Relaxed structures: Pnma YF3(010) on I4/mmm Ba2SnO4(001)

2 cells of YF3(010) on 3 of Ba2SnO4(001), with [001] along [010]; the film is strained by −2.4% and −4.5% in the plane and +2.5% along its normal. The learned potential PET-MAD placed the film on the substrate, for up to three pairs of terminations. DFT then relaxed up to 6 Å on each side of the interface, with the rest of the substrate held and the rest of the film rigid, and the same atoms of each slab alone.

The interface (18 Ba, 72 F, 36 O, 9 Sn and 24 Y atoms), relaxed in r2SCAN+rVV10:
159
Lattice="4.1438 0 0 0 12.4314 0 0 0 53.76" pbc="T T F"
O 4.139 0.004 6.811
O 4.139 4.147 6.811
O 4.139 8.291 6.811
Ba 2.072 2.072 6.908
Ba 2.072 6.216 6.908
Ba 2.072 10.36 6.908
Sn 4.14 0.001 8.85
Sn 4.14 4.145 8.85
Sn 4.14 8.289 8.85
O 2.069 0.001 8.852
O 4.142 2.074 8.853
O 2.069 4.144 8.852
O 4.142 6.217 8.853
O 2.069 8.288 8.852
O 4.142 10.361 8.853
Ba 2.067 2.071 10.795
Ba 2.067 6.215 10.795
Ba 2.067 10.359 10.795
O 4.143 0.005 10.919
O 4.143 4.149 10.919
O 4.143 8.293 10.919
O 2.072 2.072 13.415
O 2.072 6.216 13.415
O 2.072 10.36 13.415
Ba 0 0 13.54
Ba 0 4.144 13.54
Ba 0 8.288 13.54
O 2.072 0 15.486
O 0 2.072 15.486
Sn 2.072 2.072 15.486
O 2.072 4.144 15.486
O 0 6.216 15.486
Sn 2.072 6.216 15.486
O 2.072 8.288 15.486
O 0 10.36 15.486
Sn 2.072 10.36 15.486
Ba 0 0 17.433
Ba 0 4.144 17.433
Ba 0 8.288 17.433
O 2.072 2.072 17.557
O 2.072 6.216 17.557
O 2.072 10.36 17.557
O 0 4.15 20.062
O 0.006 8.292 20.067
O 4.126 12.42 20.065
Ba 2.064 2.069 20.175
Ba 2.075 6.218 20.179
Ba 2.067 10.358 20.184
O 4.132 2.071 22.104
O 2.071 4.147 22.125
Sn 4.142 4.143 22.134
O 0.003 6.214 22.132
Sn 0.005 8.29 22.138
O 2.079 8.29 22.124
O 2.052 12.422 22.127
Sn 4.128 12.428 22.138
O 4.14 10.361 22.151
Ba 2.072 2.069 24.021
Ba 2.034 6.219 24.046
Ba 2.092 10.356 24.077
O 4.09 0.021 24.189
O 0.013 4.129 24.188
O 0.027 8.283 24.183
F 2.578 2.381 26.743
F 1.516 5.559 26.775
F 2.549 8.608 26.808
F 1.54 11.624 26.758
Y 2.774 0.556 28.02
F 0.632 1.481 27.979
Y 1.303 3.693 28.012
F 3.442 4.609 28.022
Y 2.774 6.809 28.101
F 0.634 7.709 28.112
Y 1.309 9.888 28.108
F 3.458 10.809 28.078
F 2.587 2.408 29.336
F 1.472 5.507 29.372
F 2.617 8.639 29.416
F 1.479 11.756 29.375
F 0.539 3.444 30.247
F 3.538 0.352 30.252
F 3.522 6.548 30.282
F 0.558 9.67 30.291
F 1.33 1.272 31.57
Y 3.335 2.193 31.554
F 2.746 4.367 31.57
Y 0.741 5.293 31.569
F 1.33 7.475 31.573
Y 3.338 8.41 31.588
F 2.749 10.596 31.575
Y 0.741 11.526 31.571
F 3.529 0.34 32.867
F 0.548 3.447 32.866
F 3.529 6.555 32.867
F 0.548 9.662 32.866
F 2.619 2.41 33.777
F 1.458 5.519 33.776
F 2.619 8.626 33.777
F 1.458 11.735 33.776
Y 2.818 0.551 35.074
F 0.675 1.485 35.072
Y 1.261 3.66 35.073
F 3.403 4.593 35.072
Y 2.818 6.767 35.074
F 0.675 7.7 35.072
Y 1.261 9.876 35.073
F 3.403 10.808 35.072
F 2.617 2.412 36.371
F 1.46 5.519 36.371
F 2.617 8.627 36.371
F 1.46 11.735 36.371
F 3.529 0.34 37.279
F 0.546 3.449 37.278
F 3.529 6.556 37.279
F 0.546 9.664 37.278
F 1.329 1.266 38.576
Y 3.33 2.199 38.577
F 2.746 4.374 38.577
Y 0.744 5.308 38.576
F 1.329 7.482 38.576
Y 3.33 8.415 38.577
F 2.746 10.59 38.577
Y 0.744 11.523 38.576
F 3.529 0.34 39.873
F 0.548 3.447 39.873
F 3.529 6.555 39.873
F 0.548 9.662 39.873
F 2.619 2.41 40.783
F 1.458 5.519 40.782
F 2.619 8.626 40.783
F 1.458 11.735 40.782
Y 2.816 0.554 42.089
F 0.677 1.483 42.08
Y 1.26 3.663 42.088
F 3.401 4.591 42.079
Y 2.816 6.77 42.089
F 0.677 7.699 42.08
Y 1.26 9.878 42.088
F 3.401 10.807 42.079
F 2.622 2.41 43.389
F 1.456 5.517 43.389
F 2.622 8.626 43.389
F 1.456 11.733 43.389
F 3.551 0.336 44.278
F 0.527 3.444 44.279
F 3.551 6.552 44.278
F 0.527 9.66 44.279
F 1.376 1.258 45.626
Y 3.389 2.175 45.603
F 2.696 4.366 45.626
Y 0.683 5.284 45.605
F 1.376 7.474 45.626
Y 3.389 8.391 45.603
F 2.696 10.581 45.626
Y 0.683 11.5 45.605
F 3.562 0.374 46.905
F 0.517 3.479 46.902
F 3.562 6.59 46.905
F 0.517 9.695 46.902

The strained slab of Pnma YF3(010) alone (72 F and 24 Y atoms), relaxed in r2SCAN+rVV10:
96
Lattice="4.1438 0 0 0 12.4314 0 0 0 33.6" pbc="T T F"
F 2.57 2.38 6.743
F 1.491 5.487 6.742
F 2.57 8.595 6.742
F 1.49 11.703 6.743
Y 2.744 0.578 8.033
F 0.614 1.496 8.009
Y 1.316 3.686 8.033
F 3.447 4.604 8.009
Y 2.743 6.794 8.032
F 0.613 7.711 8.008
Y 1.316 9.902 8.032
F 3.446 10.819 8.009
F 2.59 2.414 9.354
F 1.47 5.522 9.354
F 2.589 8.63 9.354
F 1.47 11.737 9.354
F 3.524 0.342 10.238
F 0.536 3.45 10.238
F 3.524 6.558 10.238
F 0.536 9.666 10.238
F 1.322 1.264 11.548
Y 3.329 2.192 11.545
F 2.737 4.372 11.549
Y 0.73 5.3 11.545
F 1.322 7.48 11.548
Y 3.329 8.408 11.545
F 2.737 10.588 11.549
Y 0.73 11.516 11.545
F 3.52 0.338 12.841
F 0.539 3.446 12.841
F 3.52 6.554 12.841
F 0.539 9.661 12.841
F 2.611 2.409 13.751
F 1.449 5.518 13.75
F 2.611 8.625 13.751
F 1.449 11.734 13.75
Y 2.81 0.55 15.049
F 0.666 1.484 15.047
Y 1.252 3.659 15.048
F 3.394 4.591 15.046
Y 2.81 6.766 15.049
F 0.666 7.699 15.047
Y 1.252 9.875 15.048
F 3.394 10.807 15.046
F 2.609 2.41 16.346
F 1.451 5.518 16.346
F 2.609 8.626 16.346
F 1.451 11.734 16.346
F 3.521 0.339 17.253
F 0.537 3.448 17.253
F 3.521 6.555 17.253
F 0.537 9.663 17.253
F 1.32 1.265 18.551
Y 3.321 2.198 18.551
F 2.737 4.373 18.551
Y 0.735 5.307 18.551
F 1.32 7.481 18.551
Y 3.321 8.414 18.551
F 2.737 10.589 18.551
Y 0.735 11.522 18.551
F 3.52 0.338 19.848
F 0.539 3.446 19.847
F 3.52 6.554 19.848
F 0.539 9.661 19.847
F 2.611 2.409 20.758
F 1.449 5.518 20.757
F 2.611 8.625 20.758
F 1.449 11.734 20.757
Y 2.807 0.553 22.063
F 0.669 1.482 22.054
Y 1.252 3.662 22.063
F 3.392 4.59 22.053
Y 2.807 6.769 22.063
F 0.669 7.698 22.054
Y 1.252 9.877 22.063
F 3.392 10.806 22.053
F 2.613 2.409 23.363
F 1.447 5.516 23.364
F 2.613 8.625 23.363
F 1.447 11.732 23.364
F 3.542 0.335 24.253
F 0.518 3.443 24.254
F 3.542 6.551 24.253
F 0.518 9.659 24.254
F 1.367 1.257 25.601
Y 3.38 2.174 25.578
F 2.688 4.364 25.601
Y 0.674 5.283 25.579
F 1.367 7.473 25.601
Y 3.38 8.39 25.578
F 2.688 10.58 25.601
Y 0.674 11.499 25.579
F 3.554 0.373 26.879
F 0.508 3.478 26.877
F 3.554 6.589 26.879
F 0.508 9.694 26.877
